Relaxed surfaces of CdAgGaTe3 (I-42d)

Miller indices refer to the conventional cell with roughly a = 6.4 Å, c = 37.4 Å. A slab's termination, or an adsorbate's site, needn't be the most stable one. Unless it was free, the lattice is the bulk crystal's, which may come from another functional.

A (103) slab (8 Ag, 8 Cd, 8 Ga and 24 Te atoms), relaxed in r2SCAN with the first 21 atoms held:
48
Lattice="6.4251 0 0 -3.2125 21.0432 0 0 0 27.2511" pbc="T T F"
Ga 3.213 3.99 11.436
Ga 0 11.168 11.52
Cd 3.213 18.101 11.478
Te 4.819 1.987 12.121
Te -1.538 15.914 12.052
Te 1.538 9.116 12.164
Cd 0 6.843 12.906
Ag 3.213 13.846 12.9
Ag 0 20.884 12.912
Te 1.7 4.645 13.503
Te -1.526 11.736 13.62
Te 1.7 18.827 13.736
Ag 0 2.589 14.328
Ag 3.213 9.626 14.34
Cd 0 16.629 14.334
Te 1.606 0.442 15.119
Te 1.538 14.357 15.076
Te 4.887 7.558 15.187
Ga 0 12.305 15.72
Cd 3.213 5.372 15.762
Ga 3.213 19.482 15.804
Te 5.348 0.473 7.863
Ag 3.322 2.058 8.348
Te 1.652 17.184 9.255
Cd 0.514 19.765 9.317
Te 1.484 3.574 9.436
Te -1.487 10.732 9.482
Ga 0.015 1.468 10.058
Cd 3.762 8.541 10.569
Te 1.723 13.076 10.623
Ga 0.525 15.31 10.647
Te 4.809 5.962 10.669
Te -1.724 20.396 10.824
Te 4.692 3.036 16.441
Te 1.562 10.268 16.477
Te -1.605 17.527 16.567
Cd 3.709 14.986 16.662
Ga 3.238 0.922 17.177
Ga -0.073 8.308 17.253
Te 1.384 6.084 17.819
Te 1.481 19.842 17.788
Te -1.265 13.027 17.884
Cd 0.445 3.431 18.097
Ag 3.747 10.648 18.081
Ag 0.142 0.235 18.924
Ag 3.337 7.405 18.978
Te 2.19 1.777 19.463
Te -1.077 8.951 19.541
